Relaxed structures from a DFT study of K on Ta's site in Ta2O5 (C2/c)

They can include metastable forms and reference structures, such as a clean host or a free molecule. Learned potentials proposed many of the starting structures, and made any amorphous part.

A periodic cell (KO120Ta47, charge -4), relaxed in r2SCAN:
168
Lattice="-12.8228 0 -0.0563 -3.7247 7.3006 -10.7666 -3.7247 -7.3006 -10.7666" pbc="T T T"
O -8.189 0.109 -20.238
O -10.708 -0.33 -19.503
O -13.184 0.251 -19.012
O -16.002 -0.281 -18.731
O -12.081 -2.099 -18.193
O -18.451 0.327 -17.919
Ta -10.235 -1.165 -17.639
Ta -16.709 1.243 -17.624
O -8.457 -0.495 -17.481
Ta -6.671 -1.185 -17.409
Ta -13.13 1.229 -17.441
O -14.875 1.918 -17.444
O -17.644 -2.104 -16.869
O -11.236 0.356 -16.879
O -17.671 2.82 -16.855
O -7.331 -2.709 -16.297
O -13.72 -0.286 -16.319
O -7.339 2.172 -16.293
O -10.244 -2.166 -16.073
O -16.605 0.285 -15.989
O -10.238 2.71 -16.028
O -12.731 -2.798 -15.531
O -12.736 2.078 -15.503
O -6.341 -0.372 -15.406
Ta -10.874 -3.661 -14.939
O -15.525 -1.957 -14.866
Ta -17.287 -1.205 -14.947
Ta -10.892 1.194 -14.946
Ta -17.328 3.666 -14.925
O -9.101 -4.368 -14.843
O -9.108 0.493 -14.839
O -15.55 2.942 -14.83
Ta -13.767 3.626 -14.766
Ta -7.318 -3.654 -14.72
Ta -13.748 -1.271 -14.74
Ta -7.338 1.202 -14.737
O -11.901 -0.336 -14.224
O -11.881 4.479 -14.215
O -5.511 -2.769 -14.143
O -5.494 2.095 -14.136
O -14.316 -4.443 -13.837
O -14.442 0.272 -13.653
O -14.366 5.11 -13.666
O -8.028 -2.152 -13.625
O -7.999 2.709 -13.61
O -17.348 -5.099 -13.409
O -10.865 -2.702 -13.373
O -17.31 -0.272 -13.35
O -10.875 2.127 -13.358
O -17.324 4.632 -13.356
O -13.351 -2.015 -12.879
O -7.022 -4.502 -12.783
O -7.002 0.355 -12.771
O -13.394 2.747 -12.828
O -7.01 5.244 -12.765
Ta -11.612 -1.215 -12.256
Ta -11.598 -6.078 -12.231
O -9.837 -5.33 -12.177
Ta -5.12 -3.607 -12.192
O -16.243 -2.774 -12.22
O -9.802 -0.48 -12.175
Ta -5.158 1.229 -12.205
O -16.203 1.933 -12.153
Ta -11.54 3.635 -12.247
O -9.771 4.365 -12.156
Ta -5.153 6.151 -12.17
Ta -8.059 -6.023 -12.052
Ta -14.534 -3.736 -12.069
Ta -8.049 -1.187 -12.055
Ta -14.42 1.225 -12.083
Ta -14.401 6.1 -12.064
Ta -7.997 3.684 -12.045
O -12.517 5.147 -11.594
O -15.338 -5.187 -11.548
O -12.629 -4.549 -11.472
O -6.187 -2.081 -11.464
O -12.587 0.36 -11.501
O -6.177 2.775 -11.467
O -15.108 4.524 -11.02
O -8.7 -2.668 -10.921
O -15.075 -0.272 -10.938
O -8.684 2.164 -10.938
O -8.719 7.043 -10.95
O -11.518 -7.033 -10.667
O -11.575 -2.14 -10.685
O -11.549 2.684 -10.66
O -5.174 5.085 -10.673
O -5.161 -4.594 -10.636
O -5.169 0.285 -10.625
O -13.907 6.689 -10.288
O -7.781 -5.187 -10.148
O -14.13 -2.827 -10.149
O -7.676 -0.336 -10.104
O -14.075 2.089 -10.125
O -7.673 4.524 -10.102
Ta -12.244 1.201 -9.553
Ta -5.852 -6.127 -9.546
O -10.48 -4.338 -9.473
Ta -12.278 -3.676 -9.542
Ta -5.852 -1.237 -9.533
O -10.465 0.484 -9.455
Ta -5.836 3.632 -9.523
O -10.459 5.308 -9.496
Ta -12.256 6.071 -9.541
K -15.201 -6.145 -9.446
Ta -8.713 -3.66 -9.353
O -4.068 -1.904 -9.444
Ta -15.097 -1.262 -9.377
Ta -8.697 1.205 -9.367
O -4.053 2.933 -9.411
Ta -15.097 3.648 -9.408
Ta -8.729 6.081 -9.373
O -6.852 -2.773 -8.784
O -13.267 -0.331 -8.822
O -6.846 2.085 -8.791
O -13.236 4.478 -8.811
O -13.058 -5.117 -8.635
O -9.354 2.716 -8.278
O -3.133 -4.255 -8.244
O -9.365 -2.134 -8.241
O -2.953 0.271 -8.224
O -2.893 5.159 -8.233
O -12.222 -2.615 -8.01
O -5.837 -0.267 -7.962
O -12.238 2.146 -7.969
O -5.824 4.62 -7.973
O -5.824 -5.132 -7.922
O -8.378 -4.526 -7.434
O -14.731 -2.012 -7.421
O -8.338 0.359 -7.424
O -14.752 2.776 -7.443
Ta -6.469 -3.66 -6.859
Ta -12.895 -1.189 -6.861
Ta -12.918 3.672 -6.869
Ta -6.502 1.227 -6.838
O -4.725 1.943 -6.755
O -11.137 4.37 -6.78
Ta -2.966 -3.591 -6.652
Ta -9.35 -1.193 -6.654
O -11.124 -0.46 -6.743
Ta -2.949 1.234 -6.655
Ta -9.359 3.669 -6.692
O -4.777 -2.852 -6.634
O -7.534 -2.084 -6.103
O -13.925 0.369 -6.121
O -7.507 2.779 -6.124
O -10.045 -2.71 -5.576
O -10.006 2.12 -5.645
O -3.61 -0.258 -5.53
O -12.902 -2.14 -5.281
O -6.489 0.264 -5.275
O -12.905 2.703 -5.3
O -9.002 -0.338 -4.733
O -2.603 2.094 -4.713
O -2.591 -2.726 -4.603
Ta -7.201 -1.249 -4.16
Ta -13.584 1.2 -4.186
O -11.802 0.525 -4.064
O -5.404 -1.922 -4.033
Ta -10.034 1.281 -3.995
Ta -3.639 -1.21 -3.942
O -1.778 -0.32 -3.359
O -8.148 2.081 -3.445
O -4.311 0.304 -2.862
O -7.197 -0.28 -2.588
O -9.691 0.366 -2.085
O -12.461 -0.519 -1.412
O -2.52 0.367 -0.739

A periodic cell (KO120Ta47, charge -2), relaxed in r2SCAN:
168
Lattice="-12.8228 0 -0.0563 -3.7247 7.3006 -10.7666 -3.7247 -7.3006 -10.7666" pbc="T T T"
O -8.027 -0.072 -20.641
O -10.634 -0.352 -19.506
O -7.887 0.699 -19.402
O -13.129 0.286 -19.04
O -15.999 -0.301 -18.732
O -12.126 -2.104 -18.187
O -18.472 0.325 -17.997
Ta -16.762 1.223 -17.704
Ta -10.279 -1.185 -17.604
Ta -13.149 1.305 -17.487
O -14.906 1.927 -17.514
Ta -6.696 -1.162 -17.437
O -8.515 -0.574 -17.328
O -17.677 -2.098 -16.877
O -11.272 0.354 -16.873
O -17.683 2.813 -16.873
O -13.791 -0.273 -16.428
O -7.314 -2.729 -16.29
O -7.363 2.152 -16.311
O -10.305 -2.187 -16.036
O -16.629 0.287 -16.026
O -10.259 2.736 -16.016
O -12.782 -2.766 -15.494
O -12.772 2.069 -15.522
O -6.351 -0.374 -15.416
Ta -17.295 -1.18 -14.969
Ta -10.905 1.228 -14.973
Ta -17.339 3.631 -14.958
Ta -10.896 -3.665 -14.912
Ta -13.766 -1.168 -14.854
O -9.123 -4.347 -14.797
O -15.526 -1.94 -14.822
O -9.14 0.499 -14.818
O -15.561 2.921 -14.85
Ta -13.791 3.626 -14.768
Ta -7.318 -3.651 -14.723
Ta -7.361 1.197 -14.748
O -11.927 -0.339 -14.211
O -11.9 4.483 -14.207
O -5.484 -2.796 -14.115
O -5.511 2.078 -14.146
O -14.439 0.294 -13.676
O -14.39 5.101 -13.67
O -8.008 -2.152 -13.611
O -8.016 2.69 -13.604
O -14.459 -4.625 -13.53
O -17.302 -5.157 -13.365
O -10.916 -2.664 -13.358
O -10.916 2.118 -13.353
O -17.331 4.6 -13.385
O -17.311 -0.29 -13.345
O -13.403 -1.974 -12.898
O -6.99 -4.524 -12.751
O -6.99 0.341 -12.774
O -13.418 2.748 -12.824
O -7.029 5.221 -12.786
Ta -11.487 -1.111 -12.264
Ta -11.59 -6.116 -12.244
O -9.842 -5.349 -12.15
Ta -5.155 -3.663 -12.195
Ta -14.268 -3.411 -12.152
Ta -5.165 1.229 -12.209
O -16.208 1.925 -12.155
Ta -11.559 3.63 -12.246
O -9.793 4.357 -12.16
Ta -5.166 6.099 -12.223
O -9.737 -0.439 -12.116
Ta -14.43 1.223 -12.08
Ta -8.051 -6.07 -12.039
O -16.147 -3.081 -12.045
Ta -7.971 -1.208 -12.035
Ta -8.017 3.669 -12.041
Ta -14.436 6.042 -12.036
O -12.56 5.143 -11.564
O -12.766 -4.58 -11.457
O -12.581 0.362 -11.516
O -6.208 2.747 -11.463
O -6.151 -2.101 -11.447
O -15.066 -0.316 -10.963
O -15.154 4.504 -11.003
O -8.679 -2.687 -10.939
O -8.714 2.169 -10.912
O -8.728 7.041 -10.933
O -11.636 -2.165 -10.77
O -11.565 -7.023 -10.656
O -11.572 2.687 -10.654
O -5.201 5.036 -10.719
O -5.108 -4.682 -10.643
O -5.167 0.281 -10.622
K -15.256 -5.695 -10.258
O -14.144 -2.859 -10.153
O -14.001 6.749 -10.249
O -7.69 -5.199 -10.107
O -7.667 -0.333 -10.089
O -14.1 2.071 -10.123
O -7.7 4.522 -10.099
Ta -12.338 6.078 -9.556
Ta -5.826 -6.186 -9.536
O -10.459 -4.337 -9.5
Ta -12.25 -3.672 -9.514
Ta -5.84 -1.203 -9.497
O -10.485 0.478 -9.455
Ta -12.259 1.211 -9.539
Ta -5.867 3.629 -9.516
O -10.498 5.34 -9.504
Ta -8.68 -3.668 -9.364
O -4.068 -1.913 -9.424
Ta -15.113 -1.239 -9.354
Ta -8.715 1.197 -9.352
O -4.09 2.911 -9.395
Ta -15.139 3.623 -9.384
Ta -8.773 6.063 -9.357
O -6.871 -2.73 -8.779
O -13.276 -0.338 -8.827
O -6.88 2.088 -8.766
O -13.286 4.472 -8.803
O -13.106 -5.136 -8.712
O -3.016 -4.327 -8.28
O -9.382 -2.123 -8.277
O -2.974 0.283 -8.231
O -9.395 2.677 -8.217
O -2.96 5.135 -8.229
O -12.213 -2.618 -8.006
O -12.261 2.147 -7.957
O -5.86 4.614 -7.965
O -5.953 -5.073 -7.936
O -5.83 -0.251 -7.924
O -8.429 -4.46 -7.428
O -14.729 -2.019 -7.435
O -8.35 0.35 -7.405
O -14.78 2.768 -7.432
Ta -6.457 -3.634 -6.868
Ta -12.951 3.674 -6.86
Ta -12.912 -1.176 -6.848
Ta -6.534 1.239 -6.813
O -11.171 4.372 -6.768
Ta -2.954 -3.634 -6.694
O -4.754 -2.854 -6.673
Ta -9.372 -1.215 -6.685
O -11.137 -0.459 -6.748
O -4.753 1.951 -6.724
Ta -9.4 3.669 -6.659
Ta -2.985 1.234 -6.641
O -7.554 -2.053 -6.085
O -13.948 0.365 -6.124
O -7.554 2.776 -6.075
O -10.054 -2.712 -5.582
O -3.634 -0.268 -5.54
O -10.068 2.19 -5.507
O -12.912 -2.153 -5.291
O -12.938 2.706 -5.284
O -6.525 0.283 -5.244
O -9.046 -0.331 -4.711
O -2.619 2.073 -4.693
O -2.605 -2.743 -4.625
Ta -7.205 -1.271 -4.173
Ta -13.602 1.196 -4.185
O -11.83 0.492 -4.092
O -5.426 -1.933 -4.037
Ta -3.642 -1.237 -3.96
Ta -10.055 1.187 -3.959
O -1.805 -0.338 -3.38
O -8.23 2.111 -3.389
O -4.322 0.287 -2.856
O -7.227 -0.282 -2.582
O -9.73 0.337 -2.033
O -12.472 -0.514 -1.485
O -2.524 0.321 -0.737

A periodic cell (KO120Ta47, atomic moments summing to 1.7 μB), relaxed in r2SCAN:
168
Lattice="-12.8228 0 -0.0563 -3.7247 7.3006 -10.7666 -3.7247 -7.3006 -10.7666" pbc="T T T"
O -8.033 0.043 -20.318
O -10.592 -0.317 -19.542
O -7.504 0.544 -19.297
O -13.094 0.307 -19.061
O -15.977 -0.288 -18.732
O -12.113 -2.071 -18.207
O -18.435 0.28 -17.947
Ta -16.729 1.219 -17.693
Ta -10.259 -1.172 -17.609
Ta -13.13 1.312 -17.498
O -14.886 1.942 -17.523
Ta -6.658 -1.219 -17.374
O -8.474 -0.548 -17.41
O -11.254 0.374 -16.896
O -17.672 2.811 -16.88
O -17.659 -2.12 -16.838
O -13.774 -0.257 -16.454
O -7.332 -2.74 -16.265
O -7.346 2.143 -16.321
O -10.238 2.737 -16.068
O -10.272 -2.161 -16.045
O -16.61 0.286 -16.014
O -12.759 -2.738 -15.502
O -12.754 2.1 -15.543
O -6.339 -0.383 -15.386
Ta -10.896 1.238 -14.976
Ta -17.328 3.636 -14.959
Ta -10.901 -3.644 -14.911
Ta -17.274 -1.176 -14.944
Ta -13.751 -1.135 -14.868
O -15.548 2.943 -14.86
O -9.129 -4.345 -14.785
O -15.501 -1.93 -14.802
O -9.13 0.51 -14.834
Ta -13.778 3.648 -14.769
Ta -7.333 -3.665 -14.691
Ta -7.351 1.202 -14.747
O -11.911 -0.311 -14.225
O -11.908 4.519 -14.215
O -5.473 -2.801 -14.082
O -5.498 2.089 -14.143
O -14.422 0.329 -13.699
O -14.411 5.127 -13.671
O -7.997 -2.147 -13.6
O -8.008 2.699 -13.613
O -14.47 -4.585 -13.534
O -17.309 -5.16 -13.358
O -10.91 -2.64 -13.363
O -10.905 2.163 -13.381
O -17.324 4.624 -13.384
O -17.296 -0.276 -13.327
O -13.385 -1.926 -12.912
O -6.979 0.363 -12.769
O -13.411 2.777 -12.838
O -7.033 5.237 -12.797
O -7.006 -4.54 -12.739
Ta -11.476 -1.094 -12.258
Ta -11.623 -6.092 -12.239
O -9.865 -5.329 -12.173
Ta -5.15 -3.654 -12.204
Ta -14.267 -3.349 -12.17
Ta -5.151 1.253 -12.207
O -16.198 1.949 -12.16
Ta -11.561 3.657 -12.247
O -9.792 4.38 -12.166
Ta -5.192 6.111 -12.233
Ta -8.11 -6.095 -12.13
O -9.724 -0.419 -12.12
Ta -14.42 1.245 -12.093
Ta -8.024 3.678 -12.05
O -16.158 -3.066 -12.042
Ta -7.959 -1.18 -12.037
Ta -14.454 6.045 -12.032
O -12.575 5.171 -11.563
O -12.787 -4.544 -11.471
O -12.575 0.385 -11.526
O -6.187 2.791 -11.465
O -6.156 -2.112 -11.434
O -15.069 -0.302 -10.994
O -15.153 4.518 -10.993
O -8.699 -2.651 -10.93
O -8.702 2.181 -10.92
O -8.719 7.062 -10.949
O -11.638 -2.145 -10.768
O -11.57 2.705 -10.665
O -5.198 5.137 -10.665
O -11.584 -6.99 -10.649
O -5.085 -4.722 -10.639
O -5.164 0.299 -10.618
K -15.219 -5.615 -10.45
O -14.161 -2.84 -10.167
O -14.028 6.78 -10.236
O -7.798 -5.149 -10.114
O -7.663 -0.32 -10.081
O -14.094 2.083 -10.132
O -7.704 4.539 -10.109
Ta -6.196 -5.965 -9.581
Ta -12.253 1.22 -9.55
Ta -12.363 6.1 -9.56
O -10.493 -4.311 -9.488
Ta -12.295 -3.66 -9.515
Ta -5.835 -1.18 -9.499
O -10.479 0.495 -9.46
Ta -5.865 3.65 -9.525
O -10.51 5.361 -9.527
O -4.069 -1.912 -9.425
Ta -15.128 -1.197 -9.372
Ta -8.71 1.22 -9.352
O -4.09 2.936 -9.405
Ta -15.131 3.622 -9.377
Ta -8.79 6.057 -9.374
Ta -8.795 -3.496 -9.295
O -6.873 -2.731 -8.778
O -13.284 -0.325 -8.834
O -6.871 2.107 -8.765
O -13.282 4.489 -8.796
O -13.129 -5.129 -8.708
O -3.036 -4.47 -8.289
O -9.428 -2.037 -8.248
O -2.982 0.303 -8.241
O -9.385 2.703 -8.223
O -2.944 5.132 -8.207
O -5.899 -5.107 -7.986
O -12.217 -2.603 -8.009
O -12.249 2.156 -7.966
O -5.863 4.63 -7.968
O -5.837 -0.245 -7.915
O -8.384 -4.446 -7.457
O -14.746 -2.053 -7.471
O -8.359 0.378 -7.391
O -14.771 2.77 -7.434
Ta -12.946 -1.178 -6.862
Ta -12.929 3.666 -6.863
Ta -6.491 -3.55 -6.847
Ta -6.529 1.261 -6.813
O -11.16 4.387 -6.766
Ta -2.936 -3.682 -6.733
O -4.744 -2.898 -6.719
O -11.171 -0.419 -6.735
O -4.751 1.969 -6.719
Ta -9.385 3.691 -6.663
Ta -9.418 -1.113 -6.606
Ta -2.986 1.246 -6.642
O -7.538 -2.039 -6.092
O -13.961 0.364 -6.128
O -7.547 2.801 -6.076
O -10.045 -2.675 -5.583
O -3.636 -0.28 -5.567
O -10.066 2.214 -5.507
O -12.93 -2.143 -5.3
O -12.925 2.694 -5.288
O -6.534 0.301 -5.239
O -2.608 -2.767 -4.656
O -9.052 -0.304 -4.712
O -2.622 2.078 -4.69
Ta -7.184 -1.239 -4.151
Ta -13.608 1.205 -4.188
O -5.424 -1.94 -4.06
O -11.832 0.5 -4.067
Ta -3.627 -1.266 -4.004
Ta -10.074 1.235 -3.944
O -1.823 -0.332 -3.393
O -8.237 2.135 -3.389
O -4.362 0.282 -2.922
O -7.228 -0.264 -2.565
O -9.744 0.363 -2.026
O -12.505 -0.472 -1.365
O -2.523 0.354 -0.722

A periodic cell (KO120Ta47, charge +2), relaxed in r2SCAN:
168
Lattice="-12.8228 0 -0.0563 -3.7247 7.3006 -10.7666 -3.7247 -7.3006 -10.7666" pbc="T T T"
O -7.723 0.659 -19.796
O -10.538 -0.324 -19.545
O -13.052 0.324 -19.059
O -16.019 -0.267 -18.73
O -7.293 1.367 -18.721
O -12.093 -2.059 -18.204
O -18.488 0.295 -18.017
Ta -16.688 1.259 -17.708
Ta -10.24 -1.177 -17.607
O -8.445 -0.532 -17.459
Ta -13.102 1.305 -17.493
O -14.883 1.953 -17.54
Ta -6.69 -1.29 -17.38
O -17.657 -2.105 -16.87
O -11.239 0.385 -16.898
O -17.685 2.823 -16.862
O -13.771 -0.238 -16.454
O -7.344 -2.759 -16.264
O -7.328 2.168 -16.309
O -16.667 0.298 -16.061
O -10.244 -2.147 -16.034
O -10.216 2.761 -16.049
O -12.743 -2.722 -15.504
O -12.718 2.099 -15.54
O -6.344 -0.384 -15.403
Ta -17.286 -1.182 -14.95
Ta -10.882 1.233 -14.962
Ta -10.895 -3.634 -14.908
Ta -13.746 -1.129 -14.869
Ta -17.209 3.608 -14.906
O -9.124 -4.348 -14.771
O -15.499 -1.899 -14.834
O -9.104 0.517 -14.847
O -15.477 2.912 -14.828
Ta -13.696 3.668 -14.762
Ta -7.335 -3.678 -14.667
Ta -7.33 1.184 -14.723
O -11.889 -0.305 -14.217
O -11.878 4.527 -14.205
O -5.464 -2.786 -14.1
O -5.471 2.109 -14.149
O -14.4 0.34 -13.703
O -14.395 5.133 -13.686
O -7.985 -2.142 -13.598
O -7.981 2.708 -13.616
O -14.452 -4.585 -13.51
O -10.897 -2.638 -13.353
O -17.286 -0.257 -13.351
O -10.874 2.164 -13.369
O -17.293 4.63 -13.372
O -17.288 -5.144 -13.34
O -13.373 -1.91 -12.922
O -6.966 0.372 -12.78
O -13.373 2.784 -12.823
O -7.003 5.255 -12.781
O -6.986 -4.514 -12.724
Ta -11.462 -1.096 -12.251
Ta -11.618 -6.08 -12.217
Ta -5.129 -3.622 -12.196
Ta -14.25 -3.323 -12.165
Ta -5.124 1.259 -12.196
O -16.175 1.955 -12.162
Ta -11.52 3.647 -12.221
O -9.76 4.387 -12.152
Ta -5.155 6.121 -12.188
O -9.846 -5.301 -12.117
O -16.137 -3.024 -12.066
O -9.714 -0.417 -12.108
Ta -14.391 1.255 -12.101
Ta -8.104 -6.026 -12.025
Ta -7.945 -1.177 -12.032
Ta -7.995 3.673 -12.046
Ta -14.421 6.013 -12.029
O -12.545 5.17 -11.551
O -12.765 -4.531 -11.46
O -12.562 0.382 -11.516
O -6.158 2.802 -11.461
O -6.148 -2.087 -11.439
O -15.065 -0.296 -10.999
O -15.121 4.493 -11.002
O -8.692 -2.659 -10.933
O -8.68 2.181 -10.924
O -8.672 7.077 -10.931
O -11.654 -2.149 -10.752
K -15.247 -5.683 -10.738
O -11.575 -6.978 -10.63
O -5.072 -4.654 -10.625
O -5.141 0.297 -10.618
O -11.543 2.7 -10.641
O -5.157 5.163 -10.615
O -14.176 -2.85 -10.157
O -14.013 6.775 -10.234
O -7.717 -5.152 -10.078
O -7.645 -0.318 -10.081
O -14.074 2.066 -10.124
O -7.678 4.54 -10.103
Ta -12.36 6.095 -9.564
Ta -6.076 -5.999 -9.544
O -10.488 -4.312 -9.463
Ta -12.286 -3.656 -9.517
Ta -5.821 -1.179 -9.491
Ta -12.238 1.208 -9.542
Ta -5.84 3.65 -9.512
O -10.489 5.384 -9.517
O -4.058 -1.935 -9.424
Ta -15.127 -1.186 -9.388
O -10.462 0.489 -9.446
Ta -8.695 1.224 -9.353
O -4.074 2.912 -9.409
Ta -15.118 3.597 -9.382
Ta -8.763 6.044 -9.361
Ta -8.768 -3.503 -9.303
O -6.867 -2.722 -8.774
O -13.28 -0.347 -8.805
O -6.854 2.104 -8.761
O -13.269 4.486 -8.795
O -13.232 -5.093 -8.703
O -3.103 -4.739 -8.278
O -9.411 -2.043 -8.246
O -2.97 0.274 -8.214
O -9.367 2.708 -8.224
O -2.953 5.104 -8.222
O -5.916 -5.088 -7.957
O -12.219 -2.609 -8.002
O -12.237 2.145 -7.958
O -5.818 -0.245 -7.907
O -5.851 4.609 -7.941
O -14.778 -2.144 -7.485
O -8.362 -4.424 -7.426
O -8.342 0.381 -7.386
O -14.757 2.758 -7.434
Ta -12.902 -1.166 -6.86
Ta -12.905 3.666 -6.872
Ta -6.522 -3.558 -6.834
O -4.686 -2.952 -6.791
Ta -6.506 1.272 -6.814
O -11.144 4.391 -6.768
O -11.155 -0.428 -6.707
O -4.725 1.963 -6.708
Ta -9.369 3.687 -6.661
Ta -9.379 -1.115 -6.614
Ta -2.959 1.246 -6.627
Ta -2.911 -3.488 -6.378
O -7.518 -2.023 -6.087
O -13.948 0.341 -6.114
O -7.529 2.81 -6.073
O -10.011 -2.681 -5.585
O -3.619 -0.281 -5.529
O -10.046 2.22 -5.499
O -12.95 -2.176 -5.308
O -12.921 2.704 -5.287
O -6.516 0.313 -5.234
O -2.643 -2.742 -4.656
O -9.03 -0.303 -4.701
O -2.609 2.076 -4.676
Ta -13.581 1.225 -4.17
Ta -7.17 -1.199 -4.134
O -11.813 0.51 -4.053
O -5.399 -1.905 -4.041
Ta -3.659 -1.118 -3.884
Ta -10.051 1.241 -3.933
O -1.799 -0.317 -3.36
O -8.219 2.144 -3.374
O -4.363 0.363 -2.872
O -7.195 -0.244 -2.545
O -9.72 0.361 -2.009
O -12.468 -0.481 -1.331
O -2.443 0.372 -0.676

A periodic cell (KO120Ta47, charge -3, atomic moments summing to 0.9 μB), relaxed in r2SCAN:
168
Lattice="-12.8228 0 -0.0563 -3.7247 7.3006 -10.7666 -3.7247 -7.3006 -10.7666" pbc="T T T"
O -8.142 0.122 -20.188
O -10.698 -0.343 -19.497
O -13.175 0.253 -19.015
O -16 -0.295 -18.728
O -12.095 -2.106 -18.183
O -18.472 0.337 -17.994
Ta -16.723 1.232 -17.65
Ta -10.243 -1.172 -17.631
O -8.471 -0.501 -17.468
Ta -13.133 1.252 -17.458
O -14.885 1.916 -17.465
Ta -6.675 -1.171 -17.432
O -17.656 -2.102 -16.878
O -11.254 0.347 -16.874
O -17.678 2.811 -16.856
O -7.334 -2.704 -16.295
O -13.749 -0.284 -16.345
O -7.352 2.167 -16.286
O -10.264 -2.172 -16.057
O -16.623 0.282 -16.009
O -10.241 2.704 -16.024
O -12.756 -2.795 -15.509
O -12.745 2.068 -15.503
O -6.345 -0.367 -15.425
Ta -17.297 -1.201 -14.956
Ta -10.899 1.194 -14.951
Ta -10.877 -3.663 -14.929
O -15.533 -1.955 -14.855
Ta -17.325 3.651 -14.923
O -9.108 -4.363 -14.824
Ta -13.758 -1.24 -14.777
O -9.12 0.485 -14.832
O -15.548 2.927 -14.829
Ta -13.771 3.619 -14.758
Ta -7.317 -3.646 -14.726
Ta -7.348 1.196 -14.735
O -11.919 -0.346 -14.211
O -11.881 4.475 -14.205
O -5.513 -2.769 -14.14
O -5.499 2.087 -14.133
O -14.371 -4.497 -13.726
O -14.37 5.104 -13.661
O -8.029 -2.152 -13.617
O -14.442 0.26 -13.643
O -8.004 2.696 -13.598
O -17.352 -5.097 -13.412
O -10.883 -2.694 -13.362
O -17.314 -0.276 -13.355
O -10.886 2.117 -13.356
O -17.319 4.618 -13.353
O -13.381 -2.049 -12.875
O -7.012 -4.502 -12.77
O -6.999 0.346 -12.768
O -13.399 2.738 -12.822
O -7.007 5.232 -12.757
Ta -11.568 -1.186 -12.256
Ta -11.6 -6.074 -12.221
O -9.831 -5.341 -12.166
Ta -5.14 -3.627 -12.188
O -16.236 -2.794 -12.172
Ta -5.157 1.226 -12.204
Ta -11.541 3.625 -12.24
Ta -5.151 6.131 -12.165
Ta -14.463 -3.544 -12.067
O -9.789 -0.472 -12.149
Ta -14.42 1.218 -12.071
O -16.202 1.922 -12.146
O -9.774 4.356 -12.149
Ta -8.052 -6.035 -12.044
Ta -8.025 -1.197 -12.045
Ta -7.999 3.675 -12.035
Ta -14.404 6.079 -12.049
O -15.234 -5.242 -11.816
O -12.522 5.137 -11.578
O -12.621 -4.53 -11.462
O -6.188 -2.094 -11.451
O -12.585 0.352 -11.503
O -6.18 2.764 -11.457
O -15.113 4.501 -11.019
O -8.702 -2.673 -10.924
O -15.065 -0.294 -10.93
O -8.69 2.161 -10.919
O -8.715 7.04 -10.942
O -11.534 -7.034 -10.66
O -11.607 -2.138 -10.697
O -11.552 2.672 -10.655
O -5.174 5.08 -10.657
O -5.107 -4.629 -10.642
O -5.167 0.275 -10.624
O -13.931 6.68 -10.265
O -7.752 -5.185 -10.145
O -14.165 -2.875 -10.145
O -7.675 -0.341 -10.092
O -14.078 2.072 -10.118
O -7.677 4.518 -10.093
K -15.19 -6.026 -9.616
Ta -5.832 -6.154 -9.529
O -10.458 -4.352 -9.463
Ta -12.241 -3.685 -9.534
Ta -5.85 -1.227 -9.518
Ta -12.245 1.196 -9.54
Ta -5.837 3.623 -9.511
O -10.463 5.305 -9.494
Ta -12.268 6.061 -9.541
Ta -8.686 -3.667 -9.357
O -4.072 -1.91 -9.426
O -10.469 0.472 -9.446
Ta -8.702 1.197 -9.353
O -4.06 2.916 -9.4
Ta -15.103 3.635 -9.402
Ta -8.735 6.072 -9.369
Ta -15.114 -1.242 -9.341
O -6.85 -2.772 -8.777
O -13.269 -0.342 -8.815
O -6.857 2.081 -8.773
O -13.246 4.464 -8.807
O -13.061 -5.122 -8.654
O -9.369 -2.138 -8.253
O -3.143 -4.276 -8.232
O -2.966 0.273 -8.217
O -9.371 2.689 -8.241
O -2.91 5.137 -8.231
O -12.215 -2.617 -8.009
O -12.242 2.138 -7.959
O -5.834 4.609 -7.958
O -5.829 -5.13 -7.921
O -5.835 -0.265 -7.945
O -8.377 -4.519 -7.433
O -14.728 -2.023 -7.419
O -8.34 0.346 -7.406
O -14.757 2.764 -7.433
Ta -6.455 -3.656 -6.853
Ta -12.89 -1.193 -6.852
Ta -12.929 3.668 -6.865
Ta -6.514 1.224 -6.822
O -11.146 4.367 -6.773
Ta -9.347 -1.22 -6.665
O -11.118 -0.469 -6.73
O -4.734 1.94 -6.736
Ta -9.37 3.673 -6.676
Ta -2.958 -3.607 -6.645
O -4.77 -2.852 -6.622
Ta -2.961 1.238 -6.634
O -7.531 -2.088 -6.093
O -13.926 0.36 -6.113
O -7.525 2.771 -6.098
O -10.04 -2.721 -5.572
O -10.03 2.146 -5.57
O -3.61 -0.267 -5.524
O -12.9 -2.153 -5.279
O -6.5 0.257 -5.261
O -12.911 2.698 -5.293
O -9.012 -0.35 -4.721
O -2.611 2.089 -4.709
O -2.587 -2.735 -4.598
Ta -13.583 1.195 -4.185
Ta -7.175 -1.268 -4.144
O -5.393 -1.937 -4.017
O -11.803 0.516 -4.043
Ta -10.01 1.198 -3.99
Ta -3.623 -1.219 -3.935
O -1.775 -0.328 -3.353
O -8.187 2.09 -3.424
O -4.301 0.297 -2.854
O -7.19 -0.272 -2.589
O -9.675 0.339 -2.071
O -12.462 -0.532 -1.391
O -2.506 0.353 -0.722
